Relaxed structures from a DFT study of the reaction N2H4* → NH2NH* + H* on Mo(110) precovered with 6.2 Br per nm²

They can include metastable forms and reference structures, such as a clean host or a free molecule. Learned potentials proposed many of the starting structures, and made any amorphous part.

A slab (Br7Mo64), relaxed in rev-vdW-DF2 with the first 32 atoms held:
71
Lattice="10.9074 0 0 -3.6358 10.2836 0 0 0 22.5" pbc="T T F"
Mo 0 0 6
Mo 2.727 0 6
Mo 5.454 0 6
Mo 8.181 0 6
Mo -0.909 2.571 6
Mo 1.818 2.571 6
Mo 4.545 2.571 6
Mo 7.272 2.571 6
Mo -1.818 5.142 6
Mo 0.909 5.142 6
Mo 3.636 5.142 6
Mo 6.363 5.142 6
Mo -2.727 7.713 6
Mo 0 7.713 6
Mo 2.727 7.713 6
Mo 5.454 7.713 6
Mo 0.909 1.285 8.226
Mo 3.636 1.285 8.226
Mo 6.363 1.285 8.226
Mo 9.089 1.285 8.226
Mo 0 3.856 8.226
Mo 2.727 3.856 8.226
Mo 5.454 3.856 8.226
Mo 8.181 3.856 8.226
Mo -0.909 6.427 8.226
Mo 1.818 6.427 8.226
Mo 4.545 6.427 8.226
Mo 7.272 6.427 8.226
Mo -1.818 8.998 8.226
Mo 0.909 8.998 8.226
Mo 3.636 8.998 8.226
Mo 6.363 8.998 8.226
Mo 5.45 7.724 10.45
Mo -3.621 10.276 10.409
Mo 5.44 0.011 10.453
Mo 8.172 0.007 10.48
Mo 1.806 2.572 10.451
Mo 4.543 2.569 10.475
Mo 7.284 2.562 10.454
Mo 9.989 2.579 10.48
Mo 0.907 5.144 10.483
Mo 3.652 5.132 10.451
Mo 6.365 5.144 10.475
Mo 9.074 5.152 10.453
Mo -2.712 7.715 10.47
Mo 0.013 7.704 10.471
Mo 2.724 7.714 10.481
Mo -0.905 10.269 10.47
Mo 9.179 1.224 12.539
Mo 5.499 3.827 12.546
Mo 3.594 1.298 12.562
Mo -0.046 3.909 12.571
Mo 1.876 6.387 12.572
Mo 7.25 6.465 12.561
Mo 3.573 9.025 12.571
Mo -1.89 9.053 12.562
Mo 0.949 1.292 12.66
Mo 6.359 1.28 12.738
Mo 2.72 3.848 12.738
Mo 8.185 3.863 12.738
Mo -0.904 6.425 12.742
Mo 4.547 6.439 12.738
Mo 0.916 8.995 12.742
Mo 6.373 8.961 12.659
Br 4.682 0.556 14.801
Br 8.057 2.016 14.753
Br 1.04 2.944 14.775
Br 4.379 4.62 14.768
Br 8.308 5.685 14.801
Br 0.762 7.175 14.783
Br 4.848 8.324 14.773
